Relaxed structures from a DFT study of CHCHCC adsorbed on Cu(111)

They can include metastable forms and reference structures, such as a clean host or a free molecule. Learned potentials proposed many of the starting structures, and made any amorphous part.

A slab (C4Cu64H2), relaxed in rev-vdW-DF2 with the first 32 atoms held:
70
Lattice="10.2041 0 0 -5.102 8.837 0 0 0 22.5" pbc="T T F"
Cu 1.276 0.736 6
Cu 3.826 0.736 6
Cu 6.378 0.736 6
Cu 8.929 0.736 6
Cu 0 2.946 6
Cu 2.551 2.946 6
Cu 5.102 2.946 6
Cu 7.653 2.946 6
Cu -1.276 5.155 6
Cu 1.275 5.155 6
Cu 3.826 5.155 6
Cu 6.378 5.155 6
Cu -2.551 7.364 6
Cu 0 7.364 6
Cu 2.551 7.364 6
Cu 5.102 7.364 6
Cu 0 0 8.083
Cu 2.551 0 8.083
Cu 5.102 0 8.083
Cu 7.653 0 8.083
Cu -1.276 2.209 8.083
Cu 1.275 2.209 8.083
Cu 3.826 2.209 8.083
Cu 6.378 2.209 8.083
Cu -2.551 4.418 8.083
Cu 0 4.418 8.083
Cu 2.551 4.418 8.083
Cu 5.102 4.418 8.083
Cu -3.827 6.628 8.083
Cu -1.276 6.628 8.083
Cu 1.276 6.628 8.083
Cu 3.826 6.628 8.083
Cu -0.026 1.493 10.133
Cu 2.523 1.489 10.132
Cu 5.072 1.48 10.124
Cu 7.618 1.491 10.14
Cu -1.308 3.694 10.146
Cu 3.801 3.694 10.136
Cu -2.584 5.905 10.144
Cu 2.523 5.91 10.148
Cu -1.319 8.104 10.148
Cu 1.248 3.723 10.182
Cu 6.347 3.73 10.187
Cu -0.007 5.898 10.175
Cu 5.079 5.915 10.172
Cu -3.869 8.109 10.158
Cu 1.26 8.11 10.153
Cu 3.811 8.101 10.196
Cu 3.802 5.056 12.144
Cu 1.24 0.792 12.185
Cu 3.784 0.751 12.201
Cu 6.33 0.768 12.199
Cu 8.884 0.797 12.186
Cu 2.502 2.914 12.194
Cu 5.079 2.915 12.189
Cu -0.052 2.964 12.207
Cu 7.615 2.964 12.218
Cu -1.301 5.154 12.181
Cu -2.581 7.39 12.219
Cu -0.075 7.405 12.196
Cu 6.362 5.155 12.332
Cu 2.468 7.442 12.251
Cu 5.107 7.467 12.311
Cu 1.204 5.161 12.363
C 2.507 5.836 13.605
C 6.134 6.368 13.881
C 3.679 6.203 13.971
C 4.913 6.646 14.502
H -3.212 6.737 14.466
H 4.872 7.224 15.435

A slab (C4Cu64H2), relaxed in rev-vdW-DF2 with the first 32 atoms held:
70
Lattice="10.2041 0 0 -5.102 8.837 0 0 0 22.5" pbc="T T F"
Cu 1.276 0.736 6
Cu 3.826 0.736 6
Cu 6.378 0.736 6
Cu 8.929 0.736 6
Cu 0 2.946 6
Cu 2.551 2.946 6
Cu 5.102 2.946 6
Cu 7.653 2.946 6
Cu -1.276 5.155 6
Cu 1.275 5.155 6
Cu 3.826 5.155 6
Cu 6.378 5.155 6
Cu -2.551 7.364 6
Cu 0 7.364 6
Cu 2.551 7.364 6
Cu 5.102 7.364 6
Cu 0 0 8.083
Cu 2.551 0 8.083
Cu 5.102 0 8.083
Cu 7.653 0 8.083
Cu -1.276 2.209 8.083
Cu 1.275 2.209 8.083
Cu 3.826 2.209 8.083
Cu 6.378 2.209 8.083
Cu -2.551 4.418 8.083
Cu 0 4.418 8.083
Cu 2.551 4.418 8.083
Cu 5.102 4.418 8.083
Cu -3.827 6.628 8.083
Cu -1.276 6.628 8.083
Cu 1.276 6.628 8.083
Cu 3.826 6.628 8.083
Cu 2.529 1.485 10.142
Cu -1.315 3.697 10.133
Cu 1.248 3.693 10.141
Cu 3.806 3.697 10.136
Cu 6.351 3.688 10.124
Cu -0.032 5.904 10.143
Cu 1.259 8.12 10.149
Cu -0.041 1.486 10.164
Cu 5.046 1.476 10.182
Cu 7.646 1.478 10.165
Cu -2.581 5.924 10.165
Cu 2.524 5.913 10.154
Cu 5.076 5.929 10.179
Cu -3.866 8.114 10.172
Cu -1.311 8.126 10.156
Cu 3.813 8.123 10.165
Cu 6.33 0.765 12.191
Cu 1.21 0.869 12.153
Cu -0.062 3.01 12.189
Cu 2.526 3.008 12.181
Cu 5.077 2.971 12.197
Cu 7.616 2.963 12.207
Cu 3.779 5.139 12.199
Cu 6.344 5.134 12.186
Cu -1.305 5.162 12.204
Cu 1.237 5.175 12.213
Cu -2.562 7.318 12.24
Cu -0.006 7.362 12.185
Cu 2.502 7.37 12.221
Cu 8.864 0.76 12.342
Cu 5.012 7.31 12.303
Cu 3.838 0.778 12.353
C 2.534 0.092 13.583
C 4.022 8.404 13.904
C -3.731 8.563 13.978
H 3.162 8.048 14.493
C 5.242 8.135 14.527
H 5.285 7.577 15.472

A slab (C4Cu64H2), relaxed in rev-vdW-DF2 with the first 32 atoms held:
70
Lattice="10.2041 0 0 -5.102 8.837 0 0 0 22.5" pbc="T T F"
Cu 1.276 0.736 6
Cu 3.826 0.736 6
Cu 6.378 0.736 6
Cu 8.929 0.736 6
Cu 0 2.946 6
Cu 2.551 2.946 6
Cu 5.102 2.946 6
Cu 7.653 2.946 6
Cu -1.276 5.155 6
Cu 1.275 5.155 6
Cu 3.826 5.155 6
Cu 6.378 5.155 6
Cu -2.551 7.364 6
Cu 0 7.364 6
Cu 2.551 7.364 6
Cu 5.102 7.364 6
Cu 0 0 8.083
Cu 2.551 0 8.083
Cu 5.102 0 8.083
Cu 7.653 0 8.083
Cu -1.276 2.209 8.083
Cu 1.275 2.209 8.083
Cu 3.826 2.209 8.083
Cu 6.378 2.209 8.083
Cu -2.551 4.418 8.083
Cu 0 4.418 8.083
Cu 2.551 4.418 8.083
Cu 5.102 4.418 8.083
Cu -3.827 6.628 8.083
Cu -1.276 6.628 8.083
Cu 1.276 6.628 8.083
Cu 3.826 6.628 8.083
Cu -0.026 1.493 10.134
Cu 3.803 3.701 10.147
Cu 6.357 3.699 10.149
Cu -0.028 5.896 10.143
Cu -3.852 8.115 10.137
Cu -1.306 8.13 10.126
Cu 1.26 8.13 10.128
Cu 3.807 8.117 10.134
Cu 2.551 1.48 10.183
Cu 5.077 1.485 10.172
Cu 7.601 1.48 10.184
Cu -1.298 3.703 10.153
Cu 1.246 3.705 10.154
Cu -2.538 5.892 10.192
Cu 2.491 5.893 10.186
Cu 5.078 5.908 10.152
Cu -0.027 7.361 12.062
Cu 1.24 0.758 12.209
Cu 8.897 0.756 12.206
Cu -0.031 2.911 12.182
Cu 2.522 2.981 12.203
Cu 5.072 3.034 12.198
Cu 7.62 2.976 12.197
Cu 3.785 5.189 12.22
Cu 6.364 5.19 12.221
Cu -2.616 7.396 12.172
Cu 2.562 7.398 12.166
Cu 5.073 7.391 12.217
Cu 3.78 0.809 12.339
Cu 6.35 0.809 12.342
Cu -1.268 5.138 12.374
Cu 1.214 5.155 12.359
C -0.052 8.757 13.606
C 0.012 5.225 14.032
C -0.039 7.644 14.226
H 0.026 4.301 14.627
C -0.028 6.374 14.812
H -0.05 6.308 15.908

A slab (C4Cu64H2), relaxed in rev-vdW-DF2 with the first 32 atoms held:
70
Lattice="10.2041 0 0 -5.102 8.837 0 0 0 22.5" pbc="T T F"
Cu 1.276 0.736 6
Cu 3.826 0.736 6
Cu 6.378 0.736 6
Cu 8.929 0.736 6
Cu 0 2.946 6
Cu 2.551 2.946 6
Cu 5.102 2.946 6
Cu 7.653 2.946 6
Cu -1.276 5.155 6
Cu 1.275 5.155 6
Cu 3.826 5.155 6
Cu 6.378 5.155 6
Cu -2.551 7.364 6
Cu 0 7.364 6
Cu 2.551 7.364 6
Cu 5.102 7.364 6
Cu 0 0 8.083
Cu 2.551 0 8.083
Cu 5.102 0 8.083
Cu 7.653 0 8.083
Cu -1.276 2.209 8.083
Cu 1.275 2.209 8.083
Cu 3.826 2.209 8.083
Cu 6.378 2.209 8.083
Cu -2.551 4.418 8.083
Cu 0 4.418 8.083
Cu 2.551 4.418 8.083
Cu 5.102 4.418 8.083
Cu -3.827 6.628 8.083
Cu -1.276 6.628 8.083
Cu 1.276 6.628 8.083
Cu 3.826 6.628 8.083
Cu 2.522 1.489 10.132
Cu 5.077 1.508 10.148
Cu -1.303 3.704 10.146
Cu 1.244 3.695 10.133
Cu 6.349 3.704 10.144
Cu -0.034 5.913 10.14
Cu -3.85 8.116 10.136
Cu -1.298 8.123 10.124
Cu 3.796 8.116 10.148
Cu -0.05 1.476 10.182
Cu 7.644 1.475 10.175
Cu 3.797 3.714 10.157
Cu -2.609 5.893 10.187
Cu 2.542 5.904 10.195
Cu 5.07 5.899 10.171
Cu 1.259 8.109 10.153
Cu 5.174 7.434 12.144
Cu 1.277 0.794 12.193
Cu 3.791 0.766 12.202
Cu 6.304 0.781 12.195
Cu 2.484 2.948 12.184
Cu -0.043 2.982 12.206
Cu 5.063 2.959 12.218
Cu 7.64 2.969 12.181
Cu -1.312 5.178 12.218
Cu 1.199 5.163 12.185
Cu -2.537 7.398 12.19
Cu -0.052 7.39 12.199
Cu 3.738 5.099 12.309
Cu 6.367 5.168 12.334
Cu 2.441 7.397 12.25
Cu 8.887 0.797 12.361
C 3.849 8.169 13.604
C 5.199 4.761 13.881
C 4.116 6.969 13.967
H 5.308 3.833 14.468
C 4.348 5.68 14.501
H 3.826 5.427 15.433

A slab (C4Cu64H2), relaxed in rev-vdW-DF2 with the first 32 atoms held:
70
Lattice="10.2041 0 0 -5.102 8.837 0 0 0 22.5" pbc="T T F"
Cu 1.276 0.736 6
Cu 3.826 0.736 6
Cu 6.378 0.736 6
Cu 8.929 0.736 6
Cu 0 2.946 6
Cu 2.551 2.946 6
Cu 5.102 2.946 6
Cu 7.653 2.946 6
Cu -1.276 5.155 6
Cu 1.275 5.155 6
Cu 3.826 5.155 6
Cu 6.378 5.155 6
Cu -2.551 7.364 6
Cu 0 7.364 6
Cu 2.551 7.364 6
Cu 5.102 7.364 6
Cu 0 0 8.083
Cu 2.551 0 8.083
Cu 5.102 0 8.083
Cu 7.653 0 8.083
Cu -1.276 2.209 8.083
Cu 1.275 2.209 8.083
Cu 3.826 2.209 8.083
Cu 6.378 2.209 8.083
Cu -2.551 4.418 8.083
Cu 0 4.418 8.083
Cu 2.551 4.418 8.083
Cu 5.102 4.418 8.083
Cu -3.827 6.628 8.083
Cu -1.276 6.628 8.083
Cu 1.276 6.628 8.083
Cu 3.826 6.628 8.083
Cu -0.02 1.51 10.137
Cu 2.529 1.491 10.137
Cu 5.076 1.492 10.14
Cu 7.626 1.506 10.136
Cu 3.802 3.7 10.141
Cu -2.575 5.908 10.146
Cu -0.02 5.907 10.147
Cu -1.297 8.122 10.144
Cu 3.802 8.104 10.124
Cu -1.3 3.696 10.167
Cu 1.221 3.69 10.182
Cu 6.382 3.688 10.183
Cu 2.529 5.914 10.168
Cu 5.072 5.916 10.17
Cu -3.877 8.107 10.168
Cu 1.28 8.106 10.172
Cu 8.903 0.781 12.066
Cu 1.285 0.773 12.166
Cu 3.796 0.762 12.214
Cu 6.308 0.768 12.17
Cu 2.508 2.965 12.21
Cu 5.084 2.965 12.211
Cu 3.796 5.119 12.204
Cu -1.307 5.24 12.184
Cu 1.245 5.187 12.199
Cu 6.349 5.185 12.209
Cu -2.582 7.396 12.21
Cu -0.025 7.396 12.208
Cu 2.526 7.347 12.342
Cu 5.071 7.354 12.327
Cu -0.065 3.014 12.367
Cu 7.652 2.999 12.37
C 3.809 8.241 13.62
C -1.322 2.937 14.033
C 8.91 0.517 14.238
H -1.321 3.863 14.625
C 8.912 1.79 14.818
H 8.935 1.86 15.913
